Relaxed structures from a DFT study of a free-standing (111) film of 5 cation layers cut from monoclinic (P21/c) HfO2; with 1 H2O taken up on each face per 49 Å² cell

They can include metastable forms, forms that only their symmetry keeps from distorting, and reference structures, such as a clean host or a free molecule. Many lattices were held, and may come from another functional. Learned potentials proposed many of the starting structures, and made any amorphous part.

A film (4 H, 20 Hf and 42 O atoms), relaxed in r2SCAN+rVV10:
66
Lattice="7.2621 0 0 -3.1046 6.6914 0 0 0 30.1" pbc="T T F"
H 3.427 5.069 7.02
O 4.043 4.675 7.644
H -2.029 5.573 7.886
O -1.207 6.048 8.273
O 1.599 5.447 8.567
O -0.328 1.186 8.653
O 3.441 1.983 8.865
Hf 5.141 0.655 9.322
Hf 1.591 1.126 9.331
Hf 3.212 4.121 9.426
Hf -0.102 4.787 9.584
O 1.272 3.204 9.861
O 5.25 4.109 9.999
O 0.071 6.61 10.428
O 3.044 5.896 10.56
O 5.452 1.604 11.089
O 1.074 0.986 11.317
O 3.261 3.332 11.497
O -0.106 4.377 11.713
Hf 5.234 3.392 12.013
Hf 1.397 2.94 12.167
Hf 6.476 0.217 12.297
Hf -0.481 6.461 12.451
O -2.363 5.475 12.743
O 1.492 6.517 12.958
O -0.475 2.199 13.141
O 2.348 1.508 13.432
O 1.843 3.961 13.873
O 4.642 3.232 14.093
O -0.416 5.572 14.373
O 3.455 6.641 14.531
Hf 1.56 5.68 14.928
Hf -2.326 5.172 14.957
Hf 2.81 2.542 15.142
Hf 6.185 2.034 15.171
O 4.291 1.073 15.569
O 0.899 2.143 15.726
O 3.104 4.482 16.006
O -1.359 3.752 16.226
O -1.864 6.206 16.667
O 0.959 5.515 16.958
O 6.254 1.197 17.141
O 2.847 2.24 17.357
Hf 0.965 1.253 17.649
Hf 4.374 0.806 17.803
Hf -0.914 4.774 17.933
Hf 2.511 4.322 18.086
O 0.589 3.337 18.386
O 4.483 4.382 18.603
O 2.513 0.036 18.782
O 2.293 6.11 19.01
O 4.701 1.818 19.539
O 0.412 1.105 19.671
O 2.495 3.606 20.1
O -0.789 4.511 20.238
Hf 0.585 2.927 20.515
Hf 4.533 3.594 20.673
Hf 5.708 0.369 20.777
Hf -1.109 6.589 20.768
O 4.303 5.732 21.234
O 0.81 6.529 21.448
O 6.146 2.268 21.532
O 1.691 1.667 21.825
H 2.512 2.143 22.213
O 3.702 3.042 22.456
H 4.318 2.648 23.08

A film (4 H, 20 Hf and 42 O atoms), relaxed in r2SCAN+rVV10:
66
Lattice="7.2621 0 0 -3.1046 6.6914 0 0 0 30.1" pbc="T T F"
H 4.341 3.843 7.019
O 4.021 4.546 7.588
H -2.02 5.57 7.863
O -1.224 6.035 8.272
O -0.318 1.207 8.641
O 1.61 5.459 8.596
O 3.455 1.977 8.836
Hf 5.156 0.659 9.315
Hf 1.598 1.134 9.325
Hf 3.224 4.134 9.408
Hf -0.089 4.786 9.59
O 1.288 3.202 9.849
O 5.268 4.108 10.014
O 0.071 6.616 10.421
O 3.101 5.911 10.538
O 5.456 1.6 11.09
O 1.088 0.996 11.314
O 3.272 3.336 11.48
O -0.085 4.377 11.712
Hf 5.246 3.392 12.008
Hf 1.416 2.942 12.165
Hf 6.495 0.22 12.29
Hf -0.464 6.464 12.448
O -2.344 5.477 12.741
O 1.512 6.504 12.947
O -0.46 2.198 13.138
O 2.373 1.512 13.426
O 1.858 3.959 13.874
O 4.657 3.235 14.092
O -0.398 5.578 14.372
O 3.472 6.64 14.528
Hf 1.579 5.68 14.925
Hf -2.307 5.173 14.955
Hf 2.829 2.542 15.141
Hf 6.204 2.033 15.168
O 4.311 1.073 15.565
O 0.919 2.136 15.722
O 3.123 4.481 16.006
O -1.336 3.754 16.222
O -1.848 6.203 16.669
O 0.979 5.516 16.957
O 6.272 1.2 17.141
O 2.866 2.238 17.355
Hf 0.984 1.252 17.648
Hf 4.394 0.805 17.803
Hf -0.894 4.773 17.931
Hf 2.532 4.322 18.086
O 0.61 3.337 18.385
O 4.505 4.378 18.601
O 2.534 0.034 18.781
O 2.316 6.109 19.009
O 4.719 1.815 19.541
O 0.433 1.104 19.671
O 2.515 3.606 20.1
O -0.768 4.509 20.238
Hf 0.606 2.926 20.515
Hf 4.554 3.592 20.673
Hf 5.729 0.367 20.778
Hf -1.087 6.587 20.768
O 4.325 5.73 21.235
O 0.832 6.526 21.448
O 6.167 2.266 21.533
O 1.712 1.665 21.825
H 2.534 2.141 22.213
O 3.723 3.04 22.455
H 4.338 2.648 23.081

A film (4 H, 20 Hf and 42 O atoms), relaxed in r2SCAN+rVV10:
66
Lattice="7.2621 0 0 -3.1046 6.6914 0 0 0 29.8" pbc="T T F"
H 3.441 5.056 6.999
O 4.056 4.663 7.624
H -2.018 5.559 7.867
O -1.196 6.036 8.254
O 1.612 5.437 8.549
O -0.315 1.175 8.629
O 3.454 1.972 8.839
Hf 5.155 0.646 9.303
Hf 1.605 1.115 9.306
Hf 3.226 4.111 9.407
Hf -0.09 4.777 9.564
O 1.285 3.193 9.841
O 5.261 4.102 9.982
O 0.083 6.601 10.407
O 3.057 5.886 10.541
O 5.47 1.599 11.068
O 1.086 0.976 11.294
O 3.275 3.314 11.476
O -0.093 4.368 11.692
Hf 5.245 3.385 12.001
Hf 1.407 2.928 12.14
Hf 6.492 0.211 12.274
Hf -0.473 6.45 12.426
O -2.351 5.466 12.722
O 1.503 6.51 12.928
O -0.461 2.193 13.124
O 2.345 1.491 13.417
O 1.866 3.952 13.84
O 4.656 3.23 14.08
O -0.4 5.552 14.346
O 3.47 6.637 14.499
Hf 1.578 5.671 14.882
Hf -2.309 5.179 14.953
Hf 2.818 2.532 15.116
Hf 6.212 2.029 15.156
O 4.306 1.062 15.534
O 0.906 2.173 15.732
O 3.108 4.484 15.983
O -1.364 3.744 16.221
O -1.837 6.236 16.644
O 0.959 5.496 16.91
O 6.278 1.142 17.106
O 2.866 2.239 17.312
Hf 4.373 0.786 17.73
Hf 0.962 1.29 17.694
Hf -0.863 4.798 17.887
Hf 2.487 4.294 18.035
O 0.609 3.355 18.384
O 4.491 4.399 18.544
O 2.515 0.081 18.747
O 2.247 6.062 19.006
O 4.807 1.837 19.381
O 0.435 1.132 19.753
O 2.574 3.433 20.036
O -0.785 4.59 20.135
Hf 4.562 3.638 20.453
Hf 5.712 0.451 20.698
Hf 0.608 3.094 20.741
Hf -1.163 6.604 20.726
O 4.257 5.641 21.195
O 3.878 0.03 21.386
O 5.938 2.386 21.477
O 1.474 1.518 21.98
H 1.006 5.081 22.322
O 1.028 4.112 22.365
H 1.865 1.829 22.801
